Relaxed structures: P63/mmc Nb4AlC3(0001) on P-3m1 ZrTe2(0001)

7 cells of Nb4AlC3(0001) on 4 of ZrTe2(0001), with [1-540] along [11-20]; the film is strained by −3.8% and −3.8% in the plane and +3.1% along its normal. The learned potential PET-MAD placed the film on the substrate, for up to three pairs of terminations. DFT then relaxed up to 6 Å on each side of the interface, with the rest of the substrate held and the rest of the film rigid, and the same atoms of each slab alone.

The interface (7 Al, 21 C, 28 Nb, 16 Te and 8 Zr atoms), relaxed in r2SCAN+rVV10:
80
Lattice="7.977 0 0 -3.9885 6.9083 0 0 0 36" pbc="T T F"
Te 1.988 1.147 6.502
Te 5.976 1.147 6.502
Te -0.006 4.601 6.502
Te 3.982 4.601 6.502
Zr 1.981 3.439 8.271
Zr 5.97 3.439 8.271
Zr -0.013 6.893 8.271
Zr 3.975 6.893 8.271
Te -0.012 2.299 10.033
Te 3.977 2.299 10.033
Te -2.006 5.753 10.033
Te 1.982 5.753 10.033
Te 1.976 1.172 13.186
Te 5.98 1.174 13.212
Te 3.953 4.582 13.215
Te -0.102 4.653 13.231
Zr 1.851 3.472 14.917
Zr 3.998 6.88 14.926
Zr 3.971 0.092 14.959
Zr 5.908 3.437 14.977
Te 1.975 5.774 16.643
Te -0.044 2.248 16.85
Te 3.839 2.399 16.855
Te -2.015 5.772 16.851
Nb 0.823 0.038 19.329
Nb 1.407 2.986 19.347
Nb 3.688 1.016 19.378
Nb 6.554 2.018 19.387
Nb 4.253 3.958 19.375
Nb -0.897 4.99 19.404
Nb 1.962 5.951 19.411
C 1.969 1.343 20.543
C 7.1 0.368 20.568
C 4.818 2.331 20.569
C -0.295 3.323 20.561
C 2.552 4.303 20.564
C -2.592 5.3 20.569
C 0.259 6.277 20.586
Nb 5.385 0.694 21.914
Nb 0.268 1.683 21.903
Nb 3.116 2.666 21.902
Nb -2.016 3.65 21.904
Nb 0.842 4.63 21.912
Nb 3.694 5.633 21.9
Nb -1.449 6.615 21.907
C 0.83 0.035 23.276
C 3.68 1.021 23.277
C 6.532 2.01 23.273
C 1.404 2.993 23.279
C 4.252 3.982 23.272
C -0.879 4.969 23.273
C 1.973 5.956 23.274
Nb 7.101 0.364 24.629
Nb 1.973 1.351 24.629
Nb 4.822 2.338 24.629
Nb -0.307 3.325 24.629
Nb 2.542 4.312 24.629
Nb -2.586 5.299 24.629
Nb 0.263 6.286 24.629
C 5.393 0.693 25.96
C 0.265 1.68 25.96
C 3.114 2.667 25.96
C -2.014 3.654 25.96
C 0.835 4.641 25.96
C 3.684 5.627 25.96
C -1.444 6.614 25.96
Nb 0.837 0.035 27.198
Nb 3.685 1.022 27.198
Nb 6.534 2.009 27.198
Nb 1.406 2.996 27.198
Nb 4.255 3.983 27.198
Nb -0.873 4.97 27.198
Nb 1.976 5.957 27.198
Al 7.111 0.359 29.462
Al 1.983 1.346 29.462
Al 4.832 2.333 29.462
Al -0.296 3.32 29.462
Al 2.553 4.307 29.462
Al -2.575 5.294 29.462
Al 0.274 6.281 29.462

The strained slab of P63/mmc Nb4AlC3(0001) alone (7 Al, 21 C and 28 Nb atoms), relaxed in r2SCAN+rVV10:
56
Lattice="7.977 0 0 -3.9885 6.9083 0 0 0 24" pbc="T T F"
Nb 0.829 0.063 6.972
Nb 3.678 1.05 6.972
Nb 6.527 2.036 6.972
Nb 1.399 3.023 6.972
Nb 4.248 4.01 6.972
Nb -0.88 4.997 6.972
Nb 1.969 5.984 6.972
C 7.1 0.388 8.149
C 1.972 1.375 8.149
C 4.821 2.362 8.149
C -0.307 3.349 8.149
C 2.542 4.336 8.149
C -2.587 5.323 8.149
C 0.262 6.31 8.149
Nb 5.395 0.72 9.501
Nb 0.267 1.707 9.501
Nb 3.116 2.694 9.501
Nb -2.012 3.681 9.501
Nb 0.837 4.668 9.501
Nb 3.686 5.655 9.501
Nb -1.442 6.642 9.501
C 0.833 0.062 10.868
C 3.682 1.048 10.868
C 6.531 2.035 10.868
C 1.402 3.022 10.868
C 4.252 4.009 10.868
C -0.877 4.996 10.868
C 1.972 5.983 10.868
Nb 7.104 0.391 12.222
Nb 1.975 1.378 12.222
Nb 4.824 2.365 12.222
Nb -0.304 3.352 12.222
Nb 2.545 4.339 12.222
Nb -2.583 5.326 12.222
Nb 0.266 6.313 12.222
C 5.396 0.72 13.553
C 0.268 1.707 13.553
C 3.117 2.694 13.553
C -2.011 3.681 13.553
C 0.838 4.668 13.553
C 3.687 5.654 13.553
C -1.441 6.641 13.553
Nb 0.839 0.062 14.791
Nb 3.688 1.049 14.791
Nb 6.537 2.036 14.791
Nb 1.409 3.023 14.791
Nb 4.258 4.01 14.791
Nb -0.87 4.997 14.791
Nb 1.979 5.984 14.791
Al 7.114 0.386 17.055
Al 1.986 1.373 17.055
Al 4.835 2.36 17.055
Al -0.293 3.347 17.055
Al 2.556 4.334 17.055
Al -2.573 5.321 17.055
Al 0.276 6.308 17.055

The interface (7 Al, 21 C, 28 Nb, 16 Te and 8 Zr atoms), relaxed in r2SCAN+rVV10:
80
Lattice="7.977 0 0 -3.9885 6.9083 0 0 0 36" pbc="T T F"
Te 1.988 1.147 6.553
Te 5.976 1.147 6.553
Te -0.006 4.601 6.553
Te 3.982 4.601 6.553
Zr 1.981 3.439 8.322
Zr 5.97 3.439 8.322
Zr -0.013 6.893 8.322
Zr 3.975 6.893 8.322
Te -0.012 2.299 10.084
Te 3.977 2.299 10.084
Te -2.006 5.753 10.084
Te 1.982 5.753 10.084
Te 1.978 1.147 13.219
Te 5.986 1.125 13.292
Te -0.005 4.632 13.28
Te 3.96 4.585 13.258
Zr 0.031 0.021 14.99
Zr 3.905 0.015 14.998
Zr 1.995 3.399 14.981
Zr 5.959 3.47 14.956
Te 1.976 5.746 16.728
Te -0.069 2.266 16.904
Te 3.981 2.384 16.904
Te -1.952 5.705 16.929
Al 3.559 0.889 19.397
Al 6.532 1.789 19.411
Al 1.384 2.62 19.4
Al 4.249 3.758 19.411
Al -0.874 4.75 19.411
Al 1.973 5.725 19.394
Al -3.029 6.774 19.406
Nb 5.376 0.465 21.606
Nb 5.96 3.428 21.62
Nb 0.836 4.409 21.616
Nb 3.681 5.411 21.614
Nb 0.255 1.456 21.654
Nb 3.108 2.447 21.654
Nb -1.447 6.386 21.653
C 7.087 0.134 22.868
C 1.97 1.126 22.888
C 4.822 2.111 22.873
C -0.31 3.103 22.875
C 2.541 4.097 22.872
C -2.589 5.07 22.874
C 0.268 6.056 22.872
Nb 3.682 0.789 24.203
Nb 6.525 1.775 24.195
Nb 1.401 2.765 24.203
Nb 4.249 3.756 24.198
Nb -0.874 4.734 24.198
Nb 1.969 5.726 24.192
Nb -3.159 6.71 24.2
C 5.387 0.463 25.561
C 0.259 1.45 25.561
C 3.108 2.437 25.561
C 5.957 3.424 25.561
C 0.829 4.411 25.561
C 3.678 5.398 25.561
C -1.45 6.384 25.561
Nb 7.096 0.137 26.896
Nb 1.968 1.124 26.896
Nb 4.817 2.111 26.896
Nb -0.311 3.098 26.896
Nb 2.538 4.085 26.896
Nb -2.59 5.071 26.896
Nb 0.259 6.058 26.896
C 3.677 0.791 28.309
C 6.525 1.778 28.309
C 1.397 2.765 28.309
C 4.246 3.752 28.309
C -0.882 4.739 28.309
C 1.967 5.726 28.309
C -3.161 6.713 28.309
Nb 5.385 0.465 29.456
Nb 0.257 1.452 29.456
Nb 3.106 2.439 29.456
Nb 5.955 3.425 29.456
Nb 0.827 4.412 29.456
Nb 3.676 5.399 29.456
Nb -1.452 6.386 29.456

The strained slab of P63/mmc Nb4AlC3(0001) alone (7 Al, 21 C and 28 Nb atoms), relaxed in r2SCAN+rVV10:
56
Lattice="7.977 0 0 -3.9885 6.9083 0 0 0 24" pbc="T T F"
Al 3.677 0.797 6.935
Al 6.526 1.784 6.935
Al 1.398 2.771 6.935
Al 4.247 3.758 6.935
Al -0.881 4.745 6.935
Al 1.968 5.731 6.935
Al -3.161 6.718 6.935
Nb 5.393 0.466 9.231
Nb 0.265 1.453 9.231
Nb 3.114 2.44 9.231
Nb 5.962 3.427 9.231
Nb 0.834 4.414 9.231
Nb 3.683 5.401 9.231
Nb -1.445 6.388 9.231
C 7.102 0.138 10.471
C 1.974 1.125 10.471
C 4.823 2.111 10.471
C -0.306 3.098 10.471
C 2.543 4.085 10.471
C -2.585 5.072 10.471
C 0.264 6.059 10.471
Nb 3.688 0.792 11.799
Nb 6.537 1.779 11.799
Nb 1.409 2.766 11.799
Nb 4.258 3.753 11.799
Nb -0.87 4.74 11.799
Nb 1.979 5.727 11.799
Nb -3.149 6.713 11.799
C 5.393 0.462 13.161
C 0.265 1.449 13.161
C 3.114 2.436 13.161
C 5.963 3.423 13.161
C 0.834 4.41 13.161
C 3.683 5.397 13.161
C -1.445 6.384 13.161
Nb 7.102 0.136 14.496
Nb 1.974 1.123 14.496
Nb 4.823 2.11 14.496
Nb -0.305 3.097 14.496
Nb 2.544 4.084 14.496
Nb -2.584 5.071 14.496
Nb 0.265 6.058 14.496
C 3.682 0.791 15.909
C 6.531 1.778 15.909
C 1.403 2.765 15.909
C 4.252 3.752 15.909
C -0.876 4.739 15.909
C 1.973 5.725 15.909
C -3.155 6.712 15.909
Nb 5.391 0.464 17.056
Nb 0.263 1.451 17.056
Nb 3.112 2.438 17.056
Nb 5.961 3.425 17.056
Nb 0.833 4.412 17.056
Nb 3.682 5.399 17.056
Nb -1.446 6.386 17.056
